Relaxed structures: Fm-3m NbN(100) on R-3m B6P(10-11)

8 cells of NbN(100) on 3 of B6P(10-11), with [010] along [10-1-2]; the film is strained by +1.7% and −2.4% in the plane and +0.4% along its normal. The learned potential PET-MAD placed the film on the substrate, for up to three pairs of terminations. DFT then relaxed up to 6 Å on each side of the interface, with the rest of the substrate held and the rest of the film rigid, and the same atoms of each slab alone.

The interface (144 B, 48 N, 48 Nb and 24 P atoms), relaxed in r2SCAN+rVV10:
264
Lattice="7.0609 4.905 0 -8.6414 4.905 0 0 0 44.8" pbc="T T F"
P -4.186 4.36 6.683
P 1.048 4.36 6.683
P -2.359 9.265 6.683
B -1.68 2.469 7.472
B 3.554 2.469 7.472
B -6.442 6.431 7.529
B -1.208 6.431 7.529
B 4.026 6.431 7.529
B 0.147 7.373 7.472
B -3.215 3.204 7.881
B 2.019 3.204 7.881
B -4.934 5.675 7.88
B 0.301 5.675 7.88
B 5.535 5.675 7.88
B -1.388 8.109 7.881
B 1.116 1.918 8.825
B -0.577 2.037 8.754
B -1.699 3.653 8.754
B 3.535 3.653 8.754
B -6.458 5.281 8.827
B -1.224 5.281 8.827
B 4.01 5.281 8.827
B -2.292 6.823 8.825
B 2.943 6.823 8.825
B -3.984 6.941 8.754
B 1.25 6.941 8.754
B 0.128 8.558 8.754
B -3.161 3.152 9.66
B 2.073 3.152 9.66
B -4.965 5.748 9.659
B 0.269 5.748 9.659
B 5.503 5.748 9.659
B -1.334 8.057 9.66
B -1.592 2.53 10.123
B 3.642 2.53 10.123
B 0.235 7.434 10.123
B 2.183 1.517 10.308
B -1.224 6.422 10.308
B 4.01 6.422 10.308
P -4.144 4.393 10.713
P 1.09 4.393 10.713
P 6.324 4.393 10.713
P -0.595 3.222 11.6
P 4.639 3.222 11.6
P 1.231 8.127 11.6
B 1.724 1.198 11.972
B -1.683 6.103 11.972
B 3.551 6.103 11.972
B 0.253 0.176 12.179
B -3.154 5.081 12.179
B 2.08 5.081 12.179
B 0.229 1.857 12.647
B -6.821 4.471 12.647
B -1.587 4.471 12.647
B 3.647 4.471 12.647
B -3.179 6.762 12.647
B 2.056 6.762 12.647
B -3.51 2.339 13.459
B 1.724 2.339 13.459
B -5.847 5.704 13.459
B -0.613 5.704 13.459
B 4.621 5.704 13.459
B -1.683 7.244 13.459
B -0.721 0.641 13.581
B -3.058 4.006 13.581
B 2.176 4.006 13.581
B -4.128 5.546 13.581
B 1.106 5.546 13.581
B -1.231 8.911 13.581
B 0.253 1.874 14.392
B -6.797 4.488 14.392
B -1.563 4.488 14.392
B 3.671 4.488 14.392
B -3.154 6.779 14.392
B 2.08 6.779 14.392
B 1.82 1.264 14.86
B -1.587 6.169 14.86
B 3.647 6.169 14.86
B 0.349 0.242 15.068
B -3.058 5.147 15.068
B 2.176 5.147 15.068
P -0.738 3.123 15.44
P 4.496 3.123 15.44
P 1.088 8.028 15.44
P -2.422 1.953 16.338
P 2.812 1.953 16.338
P -0.595 6.858 16.338
B -3.51 4.834 16.709
B 1.724 4.834 16.709
B 6.958 4.834 16.709
B -4.981 3.812 16.917
B 0.253 3.812 16.917
B 5.487 3.812 16.917
B -3.414 3.202 17.385
B 1.82 3.202 17.385
B -5.005 5.493 17.385
B 0.229 5.493 17.385
B 5.463 5.493 17.385
B -1.587 8.107 17.385
B -0.103 1.07 18.197
B -7.674 4.435 18.197
B -2.44 4.435 18.197
B 2.794 4.435 18.197
B -3.51 5.975 18.197
B 1.724 5.975 18.197
B 0.349 2.737 18.319
B -5.955 4.277 18.319
B -0.721 4.277 18.319
B 4.513 4.277 18.319
B -3.058 7.642 18.319
B 2.176 7.642 18.319
B -3.39 3.219 19.13
B 1.845 3.219 19.13
B -4.981 5.51 19.13
B 0.253 5.51 19.13
B 5.487 5.51 19.13
B -1.563 8.124 19.13
B -3.414 4.9 19.598
B 1.82 4.9 19.598
B 7.054 4.9 19.598
B -4.885 3.878 19.806
B 0.349 3.878 19.806
B 5.583 3.878 19.806
P -2.562 1.848 20.166
P 2.674 1.858 20.187
P -0.745 6.764 20.162
P 0.98 0.692 21.095
P -2.432 5.61 21.07
P 2.822 5.577 21.075
B -5.352 3.58 21.446
B -0.094 3.558 21.457
B -3.511 8.465 21.469
B -1.569 2.531 21.636
B 0.233 7.462 21.631
B -4.982 7.445 21.674
B -6.836 4.227 22.136
B -1.602 4.229 22.067
B 1.81 6.841 22.072
B -0.012 1.938 22.159
B 3.646 4.218 22.15
B -3.414 6.846 22.156
B -4.29 3.182 22.898
B -0.103 4.693 22.913
B -1.502 1.46 23.046
B -2.588 3.017 22.969
B 0.942 3.189 23.004
B -5.329 4.687 22.977
B 5.147 4.687 22.983
B 0.332 6.347 22.979
B -0.74 7.9 23.041
B -2.455 8.089 22.998
B 2.669 3.01 23.077
B -4.89 6.362 23.078
B -1.606 4.253 23.77
B 1.837 6.831 23.778
B -0.037 1.975 23.93
B -6.803 4.203 23.892
B 3.687 4.228 23.903
B -3.397 6.876 23.925
B -1.632 2.657 24.44
B -5.227 3.543 24.389
B -0.117 3.688 24.413
B 0.325 7.393 24.434
B 3.66 2.543 24.534
B 5.253 3.654 24.49
P 2.794 5.612 24.812
P -2.421 5.532 24.879
P -7.714 5.533 24.985
Nb -3.416 3.257 26.293
Nb -6.45 3.774 26.449
Nb -0.144 5.742 26.481
Nb -0.503 2.756 26.596
Nb 2.497 2.026 26.682
Nb 6.161 4.544 26.675
N -4.933 5.177 27.041
Nb -3.215 6.559 27.008
N 1.809 7.085 27.029
N -1.281 7.717 27.03
N -2.29 1.563 27.135
N 4.264 3.386 27.138
N 1.179 4.01 27.142
N -1.734 4.353 27.121
Nb 2.923 5.286 27.154
N 0.554 1.175 27.352
N -0.095 5.864 28.929
N -3.041 6.327 29.046
N 2.465 2.212 29.13
N -3.626 3.425 29.137
N -6.596 3.914 29.133
N 5.992 4.63 29.125
N -0.528 2.722 29.249
Nb -4.955 5.254 29.229
Nb 1.796 6.941 29.176
Nb -1.356 7.738 29.236
Nb 0.803 0.811 29.284
Nb -2.369 1.607 29.282
Nb 4.339 3.267 29.274
Nb 1.14 4.059 29.289
Nb -1.749 4.486 29.275
N 3.068 5.064 29.318
Nb -3.153 6.52 31.207
Nb -3.504 3.197 31.343
Nb 0.006 5.674 31.267
N 0.623 1.058 31.41
N -2.168 1.362 31.446
Nb 2.601 1.965 31.351
Nb -6.692 4.091 31.446
Nb 6.143 4.416 31.357
N -1.948 4.716 31.446
N -4.736 5.052 31.442
Nb 2.916 5.348 31.419
N 1.589 7.165 31.399
Nb -0.631 2.914 31.466
N 4.184 3.463 31.474
N 1.34 3.84 31.461
N -1.221 7.493 31.451
Nb 0.756 0.877 33.578
Nb -2.287 1.49 33.578
N 2.521 2.103 33.578
N -0.522 2.716 33.578
N -3.565 3.329 33.578
Nb 4.286 3.329 33.578
N -6.608 3.943 33.578
Nb 1.243 3.943 33.578
Nb -1.8 4.556 33.578
N 6.051 4.556 33.578
Nb -4.843 5.169 33.578
N 3.008 5.169 33.578
N -0.034 5.782 33.578
N -3.078 6.395 33.578
Nb 1.731 7.008 33.578
Nb -1.312 7.621 33.578
N 0.754 0.88 35.743
N -2.289 1.493 35.743
N 4.284 3.332 35.743
N 1.241 3.945 35.743
N -1.802 4.559 35.743
N -4.845 5.172 35.743
N 1.729 7.011 35.743
N -1.314 7.624 35.743
Nb 2.519 2.107 35.94
Nb -0.523 2.72 35.94
Nb -3.567 3.333 35.94
Nb -6.609 3.946 35.94
Nb 6.05 4.559 35.94
Nb 3.007 5.172 35.94
Nb -0.036 5.785 35.94
Nb -3.079 6.398 35.94
Nb 0.76 0.878 37.861
Nb -2.283 1.491 37.861
Nb 4.29 3.331 37.861
Nb 1.247 3.944 37.861
Nb -1.796 4.557 37.861
Nb -4.839 5.17 37.861
Nb 1.735 7.009 37.861
Nb -1.308 7.622 37.861
N 2.526 2.105 38.142
N -0.517 2.718 38.142
N -3.56 3.332 38.142
N -6.603 3.945 38.142
N 6.056 4.558 38.142
N 3.013 5.171 38.142
N -0.03 5.784 38.142
N -3.073 6.397 38.142

The strained slab of Fm-3m NbN(100) alone (48 N and 48 Nb atoms), relaxed in r2SCAN+rVV10:
96
Lattice="7.0609 4.905 0 -8.6414 4.905 0 0 0 25.6" pbc="T T F"
N 0.824 0.778 7.122
N -2.242 1.433 7.125
N 4.354 3.23 7.122
N 1.289 3.885 7.125
N -1.731 4.457 7.123
N -4.798 5.112 7.125
N 1.799 6.909 7.122
N -1.267 7.564 7.125
Nb 2.542 2.067 7.452
Nb -0.429 2.596 7.452
Nb -3.545 3.293 7.452
Nb -6.515 3.822 7.452
Nb 6.072 4.52 7.452
Nb 3.101 5.049 7.452
Nb -0.014 5.746 7.452
Nb -2.985 6.275 7.452
Nb 0.732 0.931 9.428
Nb -2.144 1.275 9.428
Nb 4.262 3.384 9.428
Nb 1.387 3.728 9.428
Nb -1.824 4.61 9.428
Nb -4.699 4.954 9.427
Nb 1.706 7.062 9.428
Nb -1.169 7.406 9.428
N 2.68 1.896 9.526
N -0.562 2.764 9.53
N -3.406 3.122 9.526
N -6.648 3.99 9.53
N 6.211 4.348 9.526
N 2.969 5.216 9.53
N 0.125 5.574 9.526
N -3.117 6.442 9.53
N 0.701 0.915 11.649
N -2.127 1.311 11.649
N 4.231 3.368 11.649
N 1.403 3.763 11.649
N -1.855 4.594 11.649
N -4.683 4.989 11.649
N 1.676 7.047 11.649
N -1.152 7.442 11.649
Nb 2.64 1.888 11.761
Nb -0.537 2.793 11.766
Nb -3.446 3.114 11.761
Nb -6.623 4.019 11.767
Nb 6.17 4.341 11.761
Nb 2.994 5.246 11.767
Nb 0.084 5.567 11.761
Nb -3.092 6.472 11.766
Nb 0.82 0.786 13.887
Nb -2.223 1.399 13.887
N 2.585 2.012 13.887
N -0.458 2.625 13.887
N -3.501 3.238 13.887
Nb 4.35 3.238 13.887
N -6.544 3.851 13.887
Nb 1.308 3.851 13.887
Nb -1.735 4.464 13.887
N 6.116 4.464 13.887
Nb -4.778 5.077 13.887
N 3.073 5.077 13.887
N 0.03 5.69 13.887
N -3.013 6.304 13.887
Nb 1.795 6.917 13.887
Nb -1.248 7.53 13.887
N 0.818 0.788 16.052
N -2.225 1.401 16.052
N 4.349 3.241 16.052
N 1.306 3.854 16.052
N -1.737 4.467 16.052
N -4.78 5.08 16.052
N 1.793 6.92 16.052
N -1.25 7.533 16.052
Nb 2.584 2.015 16.25
Nb -0.459 2.628 16.25
Nb -3.502 3.241 16.25
Nb -6.545 3.854 16.25
Nb 6.114 4.468 16.25
Nb 3.071 5.081 16.25
Nb 0.028 5.694 16.25
Nb -3.015 6.307 16.25
Nb 0.824 0.787 18.171
Nb -2.219 1.4 18.171
Nb 4.354 3.239 18.171
Nb 1.311 3.852 18.171
Nb -1.732 4.465 18.171
Nb -4.774 5.078 18.171
Nb 1.799 6.918 18.171
Nb -1.244 7.531 18.171
N 2.59 2.014 18.451
N -0.453 2.627 18.451
N -3.496 3.24 18.451
N -6.539 3.853 18.451
N 6.121 4.466 18.451
N 3.078 5.079 18.451
N 0.035 5.692 18.451
N -3.008 6.306 18.451
